Relaxed structures from a DFT study of In on Si's site at the 90° Shockley partial in Si (Fd-3m)

They can include metastable forms and reference structures, such as a clean host or a free molecule. Learned potentials proposed many of the starting structures, and made any amorphous part.

The defect in the dipole's cell (InSi575, net moment 1 μB), relaxed in r2SCAN:
576
Lattice="18.8602 -18.9094 0.0129 21.0645 18.9094 -0.0214 0 0 15.3992" pbc="T T T"
Si 19.639 -16.151 0.02
Si 21.827 -15.349 0.02
Si 15.063 -13.008 0.015
Si 21.738 -12.992 0.015
Si 17.286 -12.21 0.018
Si 23.924 -12.162 0.013
Si 10.55 -9.862 0.02
Si 17.261 -9.843 0.013
Si 23.902 -9.82 0.009
Si 19.488 -9.056 0.012
Si 19.523 -6.695 0.011
Si 26.136 -6.697 0.001
Si 8.261 -5.882 0.011
Si 15.073 -5.898 0.006
Si 21.752 -5.904 0.008
Si 28.35 -5.928 0.024
Si 34.836 -3.678 0.007
Si 28.404 -3.582 0.037
Si 8.188 -3.51 0
Si 15.172 -3.532 0.004
Si 21.862 -3.544 0.007
Si 3.682 -2.756 0.022
Si 17.446 -2.759 0.004
Si 24.099 -2.751 -0.002
Si 17.743 -0.41 0.012
Si 1.086 0.396 0.033
Si 20.261 2.743 0.005
Si 33.99 2.68 0.005
Si 7.34 2.789 0.002
Si 13.744 2.891 0.017
Si 22.509 3.542 0.005
Si 36.205 3.533 0.003
Si 15.954 3.6 0.007
Si 16.016 5.935 0.01
Si 22.617 5.9 0.004
Si 29.34 5.879 0.047
Si 31.603 6.647 0.005
Si 18.228 6.702 0.004
Si 24.86 6.681 0.008
Si 18.252 9.046 0.007
Si 24.892 9.048 0.005
Si 11.645 9.059 -0.008
Si 13.851 9.82 0.026
Si 20.458 9.844 0
Si 27.126 9.837 0.017
Si 20.427 12.2 -0.001
Si 27.103 12.21 0.003
Si 16.036 12.907 0
Si 22.634 12.993 -0.003
Si 22.54 15.352 -0.005
Si 18.119 16.126 -0.004
Si 3.351 -0.398 0.083
Si 7.631 0.427 0.072
Si 29.297 3.502 0.072
Si 13.831 12.154 0.06
Si 30.616 -2.842 0.185
Si 13.349 0.609 0.263
Si 31.187 -0.644 0.872
Si 11.136 0.614 1.255
Si 33.4 -0.637 1.729
Si 11.723 -3.425 1.806
Si 10.578 2.865 1.76
Si 16.318 -16.152 1.941
Si 18.52 -15.349 1.945
Si 18.421 -12.992 1.939
Si 25.024 -12.961 1.923
Si 13.893 -12.261 1.94
Si 20.629 -12.201 1.937
Si 13.893 -9.867 1.931
Si 20.599 -9.845 1.934
Si 27.189 -9.821 1.908
Si 16.133 -9.066 1.94
Si 29.407 -9.098 1.928
Si 9.431 -9.037 1.946
Si 22.807 -9.044 1.934
Si 29.407 -6.778 1.935
Si 16.169 -6.689 1.941
Si 22.838 -6.694 1.932
Si 9.438 -6.634 1.932
Si 18.417 -5.911 1.937
Si 25.054 -5.911 1.925
Si 11.69 -5.824 1.87
Si 25.146 -3.559 1.927
Si 18.523 -3.547 1.939
Si 33.775 -2.933 1.947
Si 20.776 -2.755 1.928
Si 14.06 -2.704 1.908
Si 21.054 -0.404 1.909
Si 27.623 -0.431 1.885
Si 23.328 0.387 1.857
Si 37.718 0.398 1.922
Si 23.618 2.739 1.919
Si 4.075 2.76 1.935
Si 16.967 2.751 1.935
Si 32.725 3.371 1.93
Si 19.193 3.54 1.932
Si 25.908 3.493 1.918
Si 6.226 3.607 1.906
Si 12.712 3.726 1.921
Si 32.717 5.792 1.922
Si 19.298 5.894 1.929
Si 25.984 5.872 1.924
Si 12.735 6.034 1.931
Si 14.95 6.733 1.935
Si 21.521 6.694 1.928
Si 8.343 6.766 1.863
Si 14.956 9.061 1.947
Si 21.557 9.054 1.928
Si 28.26 9.053 1.948
Si 17.16 9.83 1.935
Si 23.78 9.847 1.927
Si 17.129 12.169 1.939
Si 23.758 12.212 1.926
Si 19.316 12.981 1.927
Si 25.98 13.013 1.928
Si 19.221 15.332 1.922
Si 21.404 16.141 1.92
Si 21.089 18.499 1.929
Si 31.604 -6.026 2.03
Si 4.836 -3.532 1.951
Si 27.362 -2.786 1.958
Si 7.06 -2.706 1.958
Si 14.531 -0.376 2.008
Si 4.482 0.414 2.002
Si 16.748 0.397 1.958
Si 30.372 2.648 2.028
Si 28.236 6.664 1.978
Si 31.591 -3.702 2.104
Si 6.794 -0.34 2.108
Si 29.798 0.345 2.402
Si 11.236 -0.343 3.463
Si 34.297 0.333 3.713
Si 9.468 3.681 3.696
Si 26.091 -9.071 3.839
Si 12.777 -9.034 3.848
Si 12.795 -6.634 3.825
Si 24.079 -2.761 3.847
Si 10.663 -2.649 3.755
Si 24.295 -0.406 3.821
Si 36.596 -0.422 3.803
Si 26.513 0.368 3.772
Si 33.987 2.697 3.83
Si 13.685 2.779 3.827
Si 22.519 3.538 3.843
Si 36.209 3.528 3.838
Si 22.626 5.902 3.847
Si 9.45 6.005 3.765
Si 24.871 6.687 3.844
Si 24.909 9.063 3.847
Si 22.624 12.984 3.848
Si 22.525 15.341 3.845
Si 18.12 16.137 3.847
Si 19.645 -16.148 3.871
Si 21.831 -15.344 3.871
Si 15.064 -13.014 3.86
Si 21.733 -12.994 3.863
Si 17.287 -12.217 3.862
Si 23.926 -12.196 3.858
Si 10.548 -9.872 3.864
Si 17.264 -9.852 3.86
Si 23.892 -9.853 3.856
Si 19.489 -9.063 3.858
Si 19.524 -6.703 3.857
Si 26.097 -6.743 3.85
Si 28.312 -6.04 3.855
Si 15.057 -5.873 3.864
Si 21.749 -5.908 3.855
Si 8.325 -5.801 3.866
Si 28.335 -3.731 3.866
Si 21.853 -3.553 3.85
Si 34.836 -3.636 3.896
Si 15.131 -3.496 3.869
Si 8.314 -3.387 3.856
Si 3.659 -2.763 3.866
Si 17.425 -2.747 3.865
Si 3.338 -0.404 3.872
Si 17.724 -0.397 3.918
Si 1.106 0.404 3.851
Si 13.433 0.422 3.901
Si 19.995 0.391 3.865
Si 20.27 2.742 3.853
Si 26.984 2.699 3.876
Si 7.294 2.891 3.857
Si 15.902 3.548 3.856
Si 29.351 5.831 3.918
Si 15.994 5.899 3.858
Si 31.607 6.632 3.855
Si 18.21 6.677 3.854
Si 11.643 6.769 3.853
Si 18.243 9.025 3.855
Si 11.641 9.088 3.86
Si 13.861 9.805 3.882
Si 20.448 9.833 3.853
Si 27.145 9.876 3.861
Si 13.85 12.125 3.917
Si 20.419 12.189 3.851
Si 27.146 12.264 3.851
Si 16.032 12.935 3.873
Si 30.467 -2.863 4.03
Si 29.32 3.431 3.977
Si 7.706 0.602 4.123
Si 29.883 -0.62 4.584
Si 9.909 0.605 5.124
Si 27.669 -0.618 5.537
Si 10.445 2.849 5.628
Si 11.713 -3.436 5.739
Si 33.425 -0.44 5.724
Si 37.714 0.393 5.719
Si 8.357 6.746 5.715
Si 16.299 -16.159 5.79
Si 18.507 -15.359 5.795
Si 18.412 -13 5.791
Si 25.023 -12.946 5.797
Si 13.94 -12.21 5.785
Si 20.621 -12.211 5.79
Si 20.587 -9.855 5.787
Si 13.916 -9.834 5.772
Si 27.195 -9.831 5.76
Si 16.151 -9.051 5.782
Si 22.795 -9.064 5.78
Si 29.401 -9.069 5.794
Si 9.43 -9.047 5.79
Si 16.183 -6.684 5.779
Si 22.818 -6.718 5.782
Si 29.4 -6.747 5.802
Si 9.436 -6.646 5.787
Si 31.606 -6.009 5.844
Si 18.427 -5.909 5.781
Si 25.028 -5.949 5.775
Si 11.684 -5.833 5.764
Si 18.535 -3.551 5.779
Si 25.086 -3.614 5.778
Si 4.821 -3.545 5.782
Si 27.293 -2.903 5.77
Si 20.784 -2.756 5.777
Si 33.711 -2.805 5.787
Si 7.032 -2.707 5.772
Si 14.022 -2.698 5.818
Si 21.057 -0.405 5.785
Si 4.322 0.408 5.824
Si 16.591 0.402 5.844
Si 23.29 0.403 5.762
Si 16.953 2.744 5.784
Si 4.078 2.772 5.784
Si 23.595 2.752 5.777
Si 19.188 3.53 5.775
Si 25.867 3.53 5.775
Si 32.858 3.504 5.788
Si 6.235 3.629 5.801
Si 12.659 3.579 5.754
Si 12.704 5.924 5.763
Si 19.296 5.888 5.777
Si 25.969 5.897 5.777
Si 32.783 5.879 5.776
Si 14.918 6.685 5.785
Si 21.521 6.685 5.773
Si 28.223 6.674 5.808
Si 14.942 9.022 5.8
Si 21.556 9.045 5.774
Si 28.256 9.059 5.787
Si 17.151 9.802 5.78
Si 23.78 9.835 5.772
Si 17.132 12.142 5.78
Si 23.753 12.2 5.77
Si 19.313 12.98 5.775
Si 25.971 13.004 5.771
Si 19.226 15.337 5.772
Si 21.411 16.144 5.772
Si 21.115 18.508 5.752
Si 31.583 -3.685 5.895
Si 6.53 -0.374 5.884
Si 14.268 -0.337 5.946
Si 30.632 2.683 5.886
Si 31.244 0.375 6.179
Si 9.816 -0.374 7.31
Si 26.732 0.338 7.525
Si 10.412 -2.682 7.597
Si 24.427 -0.41 7.632
Si 34.518 0.361 7.617
Si 9.464 3.673 7.588
Si 9.442 5.995 7.641
Si 19.64 -16.151 7.722
Si 21.828 -15.349 7.721
Si 15.069 -13.001 7.717
Si 21.738 -12.992 7.715
Si 17.291 -12.206 7.718
Si 23.923 -12.163 7.713
Si 10.55 -9.865 7.717
Si 17.262 -9.841 7.714
Si 23.9 -9.822 7.708
Si 12.786 -9.054 7.699
Si 19.488 -9.056 7.712
Si 26.108 -9.041 7.685
Si 12.817 -6.669 7.676
Si 19.521 -6.695 7.712
Si 26.13 -6.701 7.7
Si 8.262 -5.882 7.71
Si 15.073 -5.899 7.706
Si 21.749 -5.906 7.708
Si 28.344 -5.935 7.722
Si 28.387 -3.59 7.728
Si 34.817 -3.644 7.686
Si 8.189 -3.509 7.7
Si 15.172 -3.533 7.705
Si 21.853 -3.547 7.708
Si 3.685 -2.755 7.723
Si 17.446 -2.76 7.705
Si 24.086 -2.756 7.7
Si 17.74 -0.411 7.713
Si 36.73 -0.417 7.669
Si 1.094 0.398 7.734
Si 19.978 0.392 7.694
Si 20.257 2.742 7.704
Si 27.013 2.697 7.661
Si 34.012 2.698 7.718
Si 7.339 2.789 7.702
Si 13.744 2.89 7.717
Si 29.323 3.443 7.736
Si 22.503 3.542 7.701
Si 36.222 3.543 7.708
Si 15.954 3.599 7.707
Si 29.355 5.84 7.716
Si 16.016 5.934 7.711
Si 22.614 5.901 7.702
Si 31.607 6.642 7.699
Si 11.646 6.735 7.683
Si 18.229 6.697 7.703
Si 24.856 6.682 7.702
Si 18.255 9.041 7.705
Si 24.891 9.049 7.702
Si 11.645 9.057 7.69
Si 13.854 9.813 7.723
Si 20.459 9.843 7.7
Si 27.123 9.844 7.708
Si 20.429 12.198 7.699
Si 27.102 12.215 7.699
Si 16.028 12.929 7.69
Si 22.635 12.993 7.697
Si 22.544 15.351 7.695
Si 18.111 16.128 7.692
Si 3.356 -0.396 7.784
Si 7.632 0.427 7.773
Si 13.835 12.144 7.753
Si 30.602 -2.86 7.851
Si 13.351 0.608 7.963
Si 31.15 -0.615 8.346
Si 11.137 0.614 8.955
Si 33.345 -0.62 9.378
Si 11.723 -3.425 9.506
Si 27.581 -0.424 9.549
Si 10.578 2.865 9.46
Si 16.319 -16.152 9.648
Si 18.52 -15.348 9.648
Si 18.421 -12.992 9.641
Si 25.024 -12.961 9.623
Si 13.894 -12.259 9.64
Si 20.629 -12.201 9.638
Si 13.893 -9.866 9.631
Si 20.598 -9.845 9.634
Si 27.188 -9.823 9.606
Si 16.133 -9.066 9.64
Si 29.406 -9.102 9.626
Si 9.431 -9.038 9.642
Si 22.807 -9.045 9.635
Si 29.404 -6.783 9.632
Si 16.169 -6.689 9.642
Si 22.837 -6.695 9.632
Si 9.438 -6.634 9.63
Si 18.416 -5.911 9.638
Si 25.052 -5.911 9.625
Si 11.69 -5.824 9.57
Si 25.145 -3.559 9.626
Si 18.522 -3.547 9.641
Si 33.757 -2.913 9.629
Si 20.773 -2.756 9.631
Si 14.061 -2.704 9.609
Si 21.046 -0.404 9.615
Si 23.314 0.389 9.565
Si 37.723 0.399 9.613
Si 23.611 2.74 9.613
Si 4.075 2.76 9.636
Si 16.967 2.75 9.637
Si 32.726 3.378 9.633
Si 19.194 3.539 9.633
Si 25.899 3.498 9.605
Si 6.227 3.606 9.606
Si 12.712 3.726 9.621
Si 32.717 5.797 9.623
Si 19.299 5.893 9.63
Si 25.981 5.876 9.616
Si 12.735 6.033 9.631
Si 14.95 6.734 9.636
Si 21.521 6.694 9.628
Si 28.234 6.664 9.64
Si 8.342 6.764 9.562
Si 14.956 9.062 9.648
Si 21.558 9.053 9.628
Si 28.26 9.053 9.628
Si 17.16 9.829 9.626
Si 23.781 9.846 9.626
Si 17.129 12.168 9.62
Si 23.759 12.211 9.625
Si 19.316 12.981 9.623
Si 25.98 13.012 9.628
Si 19.22 15.332 9.615
Si 21.404 16.14 9.617
Si 21.092 18.499 9.626
Si 31.602 -6.034 9.714
Si 4.837 -3.532 9.651
Si 27.361 -2.785 9.654
Si 7.061 -2.706 9.658
Si 14.532 -0.376 9.71
Si 4.483 0.414 9.704
Si 16.75 0.397 9.661
Si 30.368 2.663 9.72
Si 31.586 -3.714 9.77
Si 6.796 -0.34 9.809
Si 29.768 0.356 9.93
Si 11.236 -0.344 11.163
Si 34.27 0.318 11.388
Si 9.469 3.681 11.396
Si 26.092 -9.071 11.539
Si 12.777 -9.031 11.547
Si 26.097 -6.743 11.549
Si 12.795 -6.632 11.525
Si 24.085 -2.759 11.548
Si 10.662 -2.65 11.454
Si 24.305 -0.403 11.522
Si 36.583 -0.424 11.481
Si 26.524 0.379 11.464
Si 33.965 2.686 11.541
Si 13.685 2.779 11.528
Si 22.521 3.539 11.543
Si 36.194 3.52 11.542
Si 22.628 5.902 11.547
Si 9.45 6.006 11.464
Si 24.873 6.687 11.542
Si 24.91 9.062 11.546
Si 20.418 12.189 11.549
Si 27.147 12.258 11.548
Si 22.623 12.983 11.548
Si 22.523 15.34 11.543
Si 18.119 16.137 11.538
Si 19.645 -16.148 11.572
Si 21.831 -15.344 11.572
Si 15.058 -13.019 11.561
Si 21.733 -12.993 11.564
Si 17.283 -12.22 11.563
Si 23.926 -12.196 11.558
Si 10.548 -9.867 11.563
Si 17.262 -9.854 11.56
Si 23.892 -9.853 11.556
Si 19.488 -9.064 11.559
Si 19.524 -6.704 11.557
Si 28.313 -6.044 11.552
Si 15.057 -5.872 11.564
Si 21.75 -5.907 11.556
Si 8.325 -5.803 11.565
Si 28.344 -3.735 11.559
Si 34.842 -3.657 11.56
Si 21.857 -3.552 11.552
Si 15.131 -3.495 11.57
Si 8.314 -3.388 11.556
Si 3.658 -2.765 11.566
Si 17.425 -2.746 11.567
Si 3.337 -0.406 11.573
Si 17.726 -0.397 11.623
Si 1.104 0.403 11.55
Si 13.432 0.422 11.601
Si 19.998 0.392 11.573
Si 20.272 2.743 11.554
Si 26.967 2.716 11.564
Si 7.295 2.891 11.557
Si 15.902 3.549 11.557
Si 29.274 3.497 11.629
Si 15.994 5.901 11.56
Si 29.333 5.874 11.588
Si 31.602 6.639 11.552
Si 18.21 6.679 11.553
Si 11.643 6.769 11.552
Si 18.242 9.028 11.551
Si 11.64 9.089 11.559
Si 13.857 9.813 11.581
Si 20.448 9.833 11.552
Si 27.148 9.868 11.554
Si 13.843 12.137 11.615
Si 16.034 12.92 11.553
Si 30.492 -2.893 11.696
Si 7.706 0.602 11.824
Si 29.896 -0.652 12.053
Si 9.909 0.605 12.824
Si 27.725 -0.617 13.197
Si 10.446 2.849 13.328
Si 11.713 -3.436 13.439
Si 33.528 -0.562 13.403
Si 37.696 0.387 13.412
Si 8.358 6.748 13.414
Si 21.104 18.507 13.448
Si 16.292 -16.163 13.489
Si 18.501 -15.361 13.494
Si 18.41 -13.002 13.491
Si 25.024 -12.945 13.496
Si 13.935 -12.209 13.485
Si 20.62 -12.211 13.489
Si 20.588 -9.855 13.487
Si 13.915 -9.832 13.472
Si 27.197 -9.828 13.46
Si 16.151 -9.051 13.482
Si 22.797 -9.062 13.48
Si 29.404 -9.065 13.494
Si 9.43 -9.047 13.491
Si 16.184 -6.683 13.479
Si 22.822 -6.715 13.482
Si 29.404 -6.741 13.502
Si 9.436 -6.645 13.487
Si 31.606 -5.987 13.549
Si 18.429 -5.909 13.481
Si 25.034 -5.943 13.475
Si 11.683 -5.833 13.464
Si 18.537 -3.55 13.479
Si 25.105 -3.607 13.477
Si 4.82 -3.549 13.482
Si 27.319 -2.896 13.468
Si 33.767 -2.879 13.483
Si 20.788 -2.755 13.478
Si 7.03 -2.709 13.472
Si 14.021 -2.698 13.518
Si 21.072 -0.405 13.489
Si 4.321 0.408 13.524
Si 16.591 0.403 13.545
Si 23.312 0.401 13.471
Si 16.955 2.745 13.484
Si 4.079 2.772 13.484
Si 23.598 2.752 13.478
Si 19.19 3.533 13.476
Si 25.867 3.533 13.479
Si 32.816 3.502 13.485
Si 6.236 3.629 13.501
Si 12.659 3.581 13.454
Si 12.703 5.925 13.463
Si 19.297 5.891 13.477
Si 25.968 5.9 13.479
Si 32.776 5.882 13.477
Si 14.916 6.69 13.485
Si 21.523 6.685 13.473
Si 28.221 6.679 13.51
Si 14.939 9.029 13.5
Si 21.557 9.046 13.474
Si 28.254 9.061 13.487
Si 17.15 9.802 13.477
Si 23.781 9.834 13.473
Si 17.13 12.141 13.474
Si 23.753 12.199 13.47
Si 19.311 12.979 13.473
Si 25.973 12.997 13.471
Si 19.221 15.336 13.468
Si 21.407 16.144 13.469
Si 31.591 -3.656 13.604
Si 6.529 -0.375 13.584
Si 14.267 -0.337 13.647
Si 30.51 2.865 13.556
In 31.193 0.443 13.955
Si 9.815 -0.375 15.009
Si 26.809 0.337 15.227
Si 10.411 -2.682 15.297
Si 24.476 -0.409 15.333
Si 34.508 0.337 15.314
Si 9.464 3.674 15.287
Si 9.442 5.996 15.341
Si 12.786 -9.052 15.399
Si 26.11 -9.037 15.385
Si 12.817 -6.667 15.376
Si 36.73 -0.42 15.373
Si 19.982 0.393 15.392
Si 27.017 2.706 15.368
Si 11.646 6.737 15.382
